Relaxed structures from a DFT study of C at the coincidence interface of Cu(111) with Ta-terminated trigonal Ta2N(0001)

They can include metastable forms and reference structures, such as a clean host or a free molecule. Learned potentials proposed many of the starting structures, and made any amorphous part.

A periodic cell (CCu90N18Ta36), relaxed in r2SCAN with the first 31 atoms held:
145
Lattice="8.849 2.1896 0 -6.3207 6.5687 0 0 0 24.4581" pbc="T T T"
N 0.414 4.614 19.546
N 3.371 5.349 19.546
N 1.256 7.543 19.546
N -0.437 1.718 19.59
N 2.528 2.434 19.555
N 5.494 3.158 19.59
N -2.545 3.871 19.59
N -4.647 6.081 19.555
N -1.689 6.802 19.555
Ta 1.271 1.219 20.847
Ta 4.208 1.929 20.847
Ta -2.966 5.6 20.847
Ta 7.206 2.64 20.903
Ta -0.844 3.46 20.903
Ta 2.095 4.14 20.853
Ta 4.999 4.837 20.903
Ta 0.005 6.324 20.853
Ta 2.941 7.042 20.853
Cu 0.53 4.938 23.033
Cu 3.032 5.288 23.033
Cu -3.376 7.295 23.031
Cu 1.479 7.28 23.033
Cu 0.284 0.52 23.115
Cu 1.645 2.766 23.072
Cu 4.096 3.133 23.115
Cu -1.868 5.094 23.115
Cu -4.493 5.151 23.072
Cu -0.961 7.4 23.072
Cu -0.794 2.678 23.284
Cu 6.504 2.988 23.284
Cu 5.651 5.271 23.284
Cu 2.897 2.188 0.723
Cu 1.674 4.369 0.688
Cu 0.318 6.531 0.678
Cu -4.698 6.585 0.722
Cu -2.182 6.561 0.713
Cu 2.868 6.626 0.681
Cu 0.405 2.144 0.82
Cu 5.346 2.18 0.798
Cu 7.883 2.181 0.761
Cu -0.868 4.33 0.765
Cu -3.419 4.442 0.807
Cu 4.169 4.443 0.754
Cu 6.678 4.379 0.883
Cu 1.593 1.459 2.836
Cu 4.094 1.451 2.822
Cu 5.352 3.647 2.843
Cu -2.225 3.667 2.85
Cu 0.323 3.661 2.821
Cu 2.841 3.656 2.795
Cu -0.959 5.84 2.8
Cu 1.568 5.844 2.773
Cu -3.489 5.86 2.824
Cu 4.083 5.856 2.807
Cu 0.304 8.017 2.813
Cu 2.835 8.035 2.802
Cu -0.941 1.455 2.854
Cu 0.262 0.729 4.884
Cu 2.795 0.732 4.883
Cu -1.01 2.934 4.879
Cu 1.524 2.936 4.873
Cu 4.051 2.927 4.875
Cu 6.588 2.92 4.884
Cu -4.799 5.104 4.874
Cu -2.27 5.112 4.884
Cu 0.259 5.122 4.894
Cu 2.776 5.119 4.883
Cu 5.303 5.112 4.881
Cu -0.994 7.299 4.883
Cu 1.527 7.298 4.89
Cu 0.189 2.217 6.9
Cu 2.749 2.206 6.902
Cu 5.284 2.198 6.927
Cu 6.522 4.395 6.931
Cu -2.3 6.543 6.924
Cu -4.848 6.557 6.905
Cu 7.787 2.2 6.967
Cu -3.584 4.366 6.95
Cu -1.054 4.378 6.962
Cu 1.473 4.394 6.977
Cu 3.996 4.397 6.95
Cu 0.215 6.574 6.996
Cu 2.741 6.585 6.989
Cu 1.389 1.502 8.841
Cu 3.982 1.407 8.893
Cu -1.125 1.531 8.997
Cu 2.721 3.64 9.008
Cu -2.376 3.663 9.048
Cu 5.253 3.672 8.977
Cu -3.661 5.826 8.96
Cu 2.649 8.11 9.049
Cu 0.203 3.652 9.064
Cu -1.087 5.772 9.06
Cu 1.47 5.853 9.091
Cu 3.968 5.864 9.085
Cu 0.131 8.025 9.08
Cu 2.517 0.834 10.79
Cu 4.114 2.771 10.904
Cu 0.124 1.102 11.045
Cu 6.529 2.936 11.144
Cu -1.216 7.088 11.134
Cu 3.744 7.488 11.146
Cu -1.144 3.156 11.153
Cu 2.778 5.04 11.155
Cu 5.203 5.047 11.189
Cu -2.658 5.133 11.153
Cu 0.301 5.083 11.175
Cu 1.334 7.35 11.216
C 2.536 2.434 11.995
Ta 0.929 2.92 13.181
Ta 3.805 3.633 13.337
Ta -1.216 5.112 13.348
Ta -3.304 7.31 13.289
Ta -2.064 2.174 13.377
Ta 1.703 5.841 13.397
Ta 4.659 6.538 13.373
Ta -0.37 8.04 13.378
Ta 2.546 8.721 13.352
N -0.366 1.712 14.625
N -2.492 3.892 14.643
N 0.455 4.593 14.649
N -4.599 6.1 14.636
N 2.536 2.426 14.686
N 5.49 3.158 14.671
N 3.387 5.34 14.676
N -1.659 6.814 14.665
N 1.286 7.546 14.672
Ta 1.272 1.213 15.934
Ta 7.184 2.675 15.934
Ta -0.823 3.405 15.922
Ta 5.079 4.867 15.929
Ta -2.93 5.594 15.921
Ta 0.02 6.329 15.94
Ta 2.972 7.061 15.937
Ta 4.241 1.944 15.951
Ta 2.12 4.141 15.953
Ta 5.898 1.459 18.292
Ta 8.847 2.189 18.291
Ta 0.837 2.91 18.294
Ta 3.798 3.641 18.294
Ta 6.74 4.372 18.307
Ta -1.27 5.101 18.288
Ta 1.685 5.837 18.283
Ta 4.638 6.562 18.288
Ta -3.371 7.291 18.283

A slab (CCu91N18Ta36), relaxed in r2SCAN with the first 31 atoms held:
146
Lattice="8.849 2.1896 0 -6.3207 6.5687 0 0 0 35.14" pbc="T T F"
N -0.431 1.711 12.709
N 2.533 2.427 12.674
N 5.499 3.151 12.709
N -2.539 3.864 12.709
N 0.419 4.607 12.664
N 3.376 5.342 12.664
N -4.642 6.074 12.674
N -1.684 6.795 12.674
N 1.262 7.536 12.664
Ta 1.276 1.212 13.966
Ta 4.213 1.922 13.966
Ta 7.211 2.633 14.022
Ta -0.839 3.453 14.022
Ta 2.1 4.133 13.972
Ta 5.005 4.83 14.022
Ta -2.961 5.592 13.966
Ta 0.01 6.317 13.972
Ta 2.946 7.035 13.972
Cu 0.289 0.513 16.234
Cu 1.651 2.758 16.191
Cu 4.101 3.126 16.234
Cu 0.535 4.931 16.152
Cu -4.488 5.143 16.191
Cu -1.862 5.087 16.234
Cu 3.038 5.28 16.152
Cu -3.371 7.288 16.15
Cu 1.484 7.273 16.152
Cu -0.956 7.393 16.191
Cu -0.789 2.671 16.403
Cu 6.509 2.981 16.403
Cu 5.657 5.264 16.403
C 7.165 2.663 5.271
Ta 5.914 1.47 6.376
Ta 8.825 2.19 6.376
Ta 6.746 4.348 6.374
Ta 3.763 3.65 6.55
Ta -4.21 4.375 6.503
Ta -1.272 5.101 6.502
Ta -3.37 7.282 6.502
Ta 0.864 2.933 6.55
Ta 1.692 5.799 6.556
N -0.439 1.678 7.739
N 5.5 3.148 7.74
N 1.258 7.557 7.738
N 2.533 2.402 7.8
N -2.531 3.897 7.782
N 0.4 4.616 7.801
N 3.389 5.356 7.801
N -4.617 6.066 7.782
N -1.699 6.788 7.782
Ta 1.266 1.2 9.046
Ta 4.215 1.93 9.046
Ta 7.163 2.665 9.01
Ta -0.847 3.396 9.049
Ta 2.108 4.126 9.035
Ta 5.061 4.859 9.05
Ta -0.006 6.316 9.049
Ta 2.954 7.049 9.049
Ta -2.95 5.584 9.072
Ta 0.839 2.905 11.399
Ta 3.797 3.634 11.401
Ta 6.743 4.366 11.42
Ta -1.267 5.095 11.411
Ta 1.686 5.828 11.391
Ta 4.639 6.554 11.409
Ta -3.371 7.291 11.402
Ta -0.421 8.023 11.4
Ta 2.53 8.754 11.401
Cu 2.961 2.168 18.296
Cu 7.942 2.164 18.339
Cu -0.802 4.315 18.34
Cu 1.74 4.349 18.256
Cu 4.237 4.425 18.34
Cu -2.119 6.548 18.297
Cu 0.38 6.515 18.255
Cu -4.634 6.567 18.298
Cu 2.936 6.609 18.257
Cu 0.466 2.122 18.389
Cu 5.411 2.163 18.389
Cu -3.348 4.428 18.391
Cu 6.743 4.365 18.468
Cu 1.684 5.817 20.332
Cu -0.832 1.43 20.44
Cu 1.702 1.433 20.412
Cu 4.199 1.427 20.411
Cu -2.106 3.645 20.441
Cu 0.438 3.629 20.392
Cu 2.952 3.626 20.372
Cu 5.463 3.624 20.439
Cu -3.376 5.837 20.414
Cu -0.848 5.816 20.373
Cu 4.203 5.834 20.392
Cu 0.412 7.992 20.391
Cu 2.948 8.013 20.373
Cu 0.42 5.086 22.439
Cu 2.94 5.08 22.438
Cu 1.685 7.264 22.438
Cu 0.424 0.694 22.472
Cu -0.842 2.893 22.476
Cu 1.683 2.891 22.46
Cu 4.202 2.888 22.473
Cu 6.739 2.884 22.476
Cu -4.64 5.081 22.46
Cu -2.109 5.09 22.474
Cu 5.47 5.082 22.477
Cu -3.375 7.271 22.485
Cu -0.847 7.269 22.46
Cu 0.416 2.158 24.531
Cu 2.94 2.162 24.536
Cu 5.469 2.161 24.531
Cu 8.001 2.154 24.525
Cu 6.735 4.349 24.533
Cu -3.377 4.351 24.531
Cu -0.846 4.353 24.524
Cu 1.677 4.351 24.515
Cu 4.202 4.351 24.525
Cu -4.641 6.536 24.537
Cu -2.111 6.542 24.536
Cu 0.416 6.54 24.515
Cu 2.942 6.537 24.515
Cu -0.852 1.419 26.584
Cu 1.675 1.421 26.591
Cu 4.204 1.423 26.59
Cu -2.114 3.613 26.584
Cu 0.412 3.612 26.581
Cu 2.937 3.613 26.584
Cu 5.465 3.614 26.584
Cu -3.379 5.801 26.591
Cu -0.849 5.803 26.584
Cu 1.676 5.802 26.577
Cu 4.203 5.802 26.583
Cu 0.412 7.99 26.582
Cu 2.941 7.988 26.584
Cu 0.411 0.688 28.628
Cu -0.852 2.878 28.624
Cu 1.675 2.879 28.627
Cu 4.203 2.88 28.627
Cu 6.731 2.879 28.624
Cu -4.645 5.068 28.628
Cu -2.115 5.069 28.628
Cu 0.413 5.068 28.623
Cu 2.939 5.069 28.624
Cu 5.468 5.07 28.625
Cu -3.381 7.258 28.632
Cu -0.851 7.259 28.626
Cu 1.676 7.257 28.624

A slab (CCu91N18Ta36), relaxed in r2SCAN with the first 31 atoms held:
146
Lattice="8.849 2.1896 0 -6.3207 6.5687 0 0 0 35.14" pbc="T T F"
N -0.431 1.711 12.709
N 2.533 2.427 12.674
N 5.499 3.151 12.709
N -2.539 3.864 12.709
N 0.419 4.607 12.664
N 3.376 5.342 12.664
N -4.642 6.074 12.674
N -1.684 6.795 12.674
N 1.262 7.536 12.664
Ta 1.276 1.212 13.966
Ta 4.213 1.922 13.966
Ta 7.211 2.633 14.022
Ta -0.839 3.453 14.022
Ta 2.1 4.133 13.972
Ta 5.005 4.83 14.022
Ta -2.961 5.592 13.966
Ta 0.01 6.317 13.972
Ta 2.946 7.035 13.972
Cu 0.289 0.513 16.234
Cu 1.651 2.758 16.191
Cu 4.101 3.126 16.234
Cu 0.535 4.931 16.152
Cu -4.488 5.143 16.191
Cu -1.862 5.087 16.234
Cu 3.038 5.28 16.152
Cu -3.371 7.288 16.15
Cu 1.484 7.273 16.152
Cu -0.956 7.393 16.191
Cu -0.789 2.671 16.403
Cu 6.509 2.981 16.403
Cu 5.657 5.264 16.403
C 2.527 2.428 5.227
Ta 2.937 0.77 6.374
Ta 0.888 2.895 6.374
Ta 3.757 3.605 6.373
Ta 6.744 4.36 6.521
Ta -1.258 5.107 6.525
Ta 1.685 5.832 6.517
Ta 4.625 6.563 6.526
Ta -0.424 8.022 6.51
Ta 2.527 8.752 6.51
N -0.414 1.694 7.786
N 2.528 2.423 7.835
N 5.47 3.15 7.786
N -2.527 3.88 7.772
N 0.428 4.604 7.785
N 3.369 5.332 7.786
N -4.635 6.084 7.784
N -1.692 6.812 7.784
N 1.263 7.535 7.774
Ta -0.842 3.395 9.028
Ta 5.057 4.856 9.029
Ta -2.95 5.586 9.024
Ta 1.254 1.197 9.061
Ta 4.228 1.933 9.061
Ta 7.165 2.658 9.057
Ta 2.105 4.139 9.064
Ta 0.005 6.319 9.055
Ta 2.942 7.048 9.055
Ta 0.838 2.906 11.402
Ta 3.798 3.635 11.404
Ta 6.743 4.367 11.415
Ta -1.269 5.098 11.395
Ta 1.685 5.83 11.397
Ta 4.639 6.556 11.394
Ta -3.371 7.287 11.396
Ta -0.42 8.023 11.405
Ta 2.528 8.753 11.406
Cu 2.962 2.174 18.297
Cu 7.944 2.171 18.34
Cu -0.799 4.32 18.339
Cu 1.742 4.355 18.256
Cu 4.238 4.431 18.339
Cu 0.382 6.521 18.256
Cu -4.633 6.573 18.297
Cu -2.118 6.554 18.297
Cu 2.937 6.615 18.256
Cu 0.468 2.129 18.39
Cu 5.412 2.169 18.389
Cu -3.346 4.435 18.39
Cu 6.744 4.371 18.468
Cu 1.686 5.828 20.332
Cu -0.83 1.44 20.44
Cu 1.704 1.443 20.412
Cu 4.201 1.437 20.412
Cu 0.44 3.639 20.392
Cu 2.954 3.636 20.372
Cu 5.465 3.634 20.439
Cu -2.103 3.655 20.439
Cu -3.374 5.847 20.413
Cu -0.845 5.826 20.373
Cu 4.206 5.844 20.391
Cu 0.414 8.002 20.392
Cu 2.951 8.023 20.373
Cu 0.423 5.1 22.439
Cu 2.943 5.093 22.438
Cu 1.688 7.278 22.438
Cu 0.427 0.708 22.472
Cu -0.839 2.907 22.476
Cu 1.686 2.905 22.461
Cu 4.205 2.902 22.473
Cu 6.742 2.898 22.476
Cu -4.637 5.095 22.46
Cu -2.106 5.104 22.473
Cu 5.473 5.096 22.476
Cu -3.372 7.284 22.485
Cu -0.844 7.283 22.461
Cu 0.42 2.175 24.531
Cu 2.944 2.179 24.537
Cu 5.473 2.177 24.532
Cu 8.005 2.171 24.525
Cu -3.373 4.368 24.531
Cu -0.842 4.37 24.524
Cu 1.681 4.368 24.515
Cu 4.206 4.368 24.525
Cu 6.739 4.366 24.533
Cu -4.637 6.553 24.537
Cu -2.108 6.559 24.536
Cu 0.42 6.557 24.515
Cu 2.947 6.554 24.515
Cu -0.848 1.438 26.584
Cu 1.68 1.44 26.591
Cu 4.208 1.442 26.591
Cu -2.109 3.632 26.584
Cu 0.417 3.631 26.581
Cu 2.941 3.632 26.584
Cu 5.47 3.633 26.585
Cu -3.374 5.82 26.591
Cu -0.845 5.822 26.584
Cu 1.68 5.821 26.577
Cu 4.207 5.822 26.583
Cu 0.417 8.01 26.582
Cu 2.945 8.008 26.585
Cu 0.416 0.709 28.628
Cu -0.847 2.899 28.624
Cu 1.679 2.899 28.627
Cu 4.208 2.901 28.628
Cu 6.736 2.9 28.624
Cu -4.64 5.088 28.628
Cu -2.11 5.09 28.628
Cu 0.418 5.089 28.623
Cu 2.944 5.09 28.624
Cu 5.473 5.09 28.625
Cu -3.376 7.279 28.632
Cu -0.846 7.279 28.626
Cu 1.681 7.278 28.624

A slab (CCu91N18Ta36), relaxed in r2SCAN with the first 31 atoms held:
146
Lattice="8.849 2.1896 0 -6.3207 6.5687 0 0 0 35.14" pbc="T T F"
N -0.431 1.711 12.709
N 2.533 2.427 12.674
N 5.499 3.151 12.709
N -2.539 3.864 12.709
N 0.419 4.607 12.664
N 3.376 5.342 12.664
N -4.642 6.074 12.674
N -1.684 6.795 12.674
N 1.262 7.536 12.664
Ta 1.276 1.212 13.966
Ta 4.213 1.922 13.966
Ta 7.211 2.633 14.022
Ta -0.839 3.453 14.022
Ta 2.1 4.133 13.972
Ta 5.005 4.83 14.022
Ta -2.961 5.592 13.966
Ta 0.01 6.317 13.972
Ta 2.946 7.035 13.972
Cu 0.289 0.513 16.234
Cu 1.651 2.758 16.191
Cu 4.101 3.126 16.234
Cu 0.535 4.931 16.152
Cu -4.488 5.143 16.191
Cu -1.862 5.087 16.234
Cu 3.038 5.28 16.152
Cu -3.371 7.288 16.15
Cu 1.484 7.273 16.152
Cu -0.956 7.393 16.191
Cu -0.789 2.671 16.403
Cu 6.509 2.981 16.403
Cu 5.657 5.264 16.403
Ta 0.841 2.911 6.503
Ta 3.793 3.642 6.503
Ta 6.741 4.371 6.499
Ta -1.265 5.099 6.503
Ta 1.685 5.831 6.508
Ta 4.635 6.56 6.503
Ta -3.372 7.291 6.502
Ta -0.421 8.022 6.503
Ta 2.527 8.751 6.503
N -0.424 1.694 7.779
N 2.528 2.423 7.778
N 5.479 3.155 7.78
N -2.527 3.881 7.779
N 0.419 4.61 7.78
N 3.374 5.342 7.78
N -4.635 6.073 7.779
N -1.686 6.803 7.779
N 1.263 7.535 7.78
Ta 1.264 1.207 9.039
Ta 4.214 1.936 9.04
Ta 7.163 2.666 9.043
Ta -0.843 3.395 9.043
Ta 2.108 4.126 9.042
Ta 5.057 4.857 9.043
Ta -2.95 5.586 9.039
Ta -0.001 6.314 9.041
Ta 2.949 7.046 9.042
Ta 0.838 2.905 11.396
Ta 3.796 3.634 11.397
Ta 6.742 4.368 11.417
Ta -1.27 5.096 11.397
Ta 1.685 5.828 11.388
Ta 4.641 6.555 11.396
Ta -3.371 7.287 11.389
Ta -0.422 8.022 11.396
Ta 2.53 8.752 11.397
Cu 2.959 2.174 18.295
Cu 7.942 2.17 18.339
Cu -0.803 4.32 18.341
Cu 1.738 4.355 18.255
Cu 4.234 4.431 18.34
Cu 0.378 6.521 18.254
Cu -4.636 6.573 18.295
Cu -2.122 6.555 18.296
Cu 2.935 6.615 18.258
Cu 0.465 2.129 18.388
Cu 5.409 2.17 18.391
Cu -3.35 4.434 18.391
Cu 6.741 4.371 18.469
Cu 1.68 5.827 20.33
Cu -0.833 1.44 20.44
Cu 1.7 1.444 20.409
Cu 4.194 1.441 20.414
Cu 0.433 3.637 20.394
Cu 2.949 3.637 20.371
Cu 5.462 3.637 20.444
Cu -2.111 3.655 20.444
Cu -3.379 5.85 20.412
Cu -0.852 5.828 20.371
Cu 4.201 5.843 20.396
Cu 0.411 8.004 20.389
Cu 2.949 8.023 20.375
Cu 0.412 5.097 22.434
Cu 2.935 5.093 22.438
Cu 1.687 7.278 22.433
Cu 0.424 0.709 22.473
Cu -0.85 2.903 22.479
Cu 1.68 2.904 22.461
Cu 4.197 2.909 22.475
Cu 6.738 2.898 22.476
Cu -4.637 5.094 22.464
Cu -2.112 5.108 22.473
Cu 5.467 5.098 22.491
Cu -3.38 7.287 22.485
Cu -0.852 7.289 22.456
Cu 0.41 2.173 24.532
Cu 2.938 2.181 24.538
Cu 5.462 2.182 24.536
Cu 7.999 2.169 24.524
Cu -3.373 4.368 24.545
Cu -0.854 4.361 24.529
Cu 1.673 4.366 24.512
Cu 4.193 4.374 24.537
Cu 6.727 4.357 24.546
Cu -4.642 6.549 24.539
Cu -2.116 6.561 24.536
Cu 0.412 6.555 24.483
Cu 2.947 6.555 24.52
Cu -0.86 1.433 26.592
Cu 1.673 1.443 26.581
Cu 4.175 1.459 26.605
Cu -2.114 3.626 26.602
Cu 0.411 3.604 26.593
Cu 2.928 3.643 26.592
Cu 5.454 3.638 26.601
Cu -3.374 5.823 26.601
Cu -0.872 5.807 26.578
Cu 1.693 5.815 26.569
Cu 4.206 5.83 26.6
Cu 0.404 8.037 26.577
Cu 2.961 8.024 26.599
C 0.41 6.551 27.89
Cu 5.465 5.094 28.645
Cu 0.429 0.741 28.654
Cu -0.867 2.852 28.658
Cu 1.687 2.871 28.651
Cu 4.162 2.942 28.661
Cu 6.708 2.93 28.661
Cu -4.598 5.106 28.664
Cu -2.128 5.064 28.664
Cu 2.966 5.101 28.66
Cu -3.416 7.285 28.659
Cu 0.417 4.907 28.781
Cu -1.014 7.374 28.786
Cu 1.828 7.381 28.787
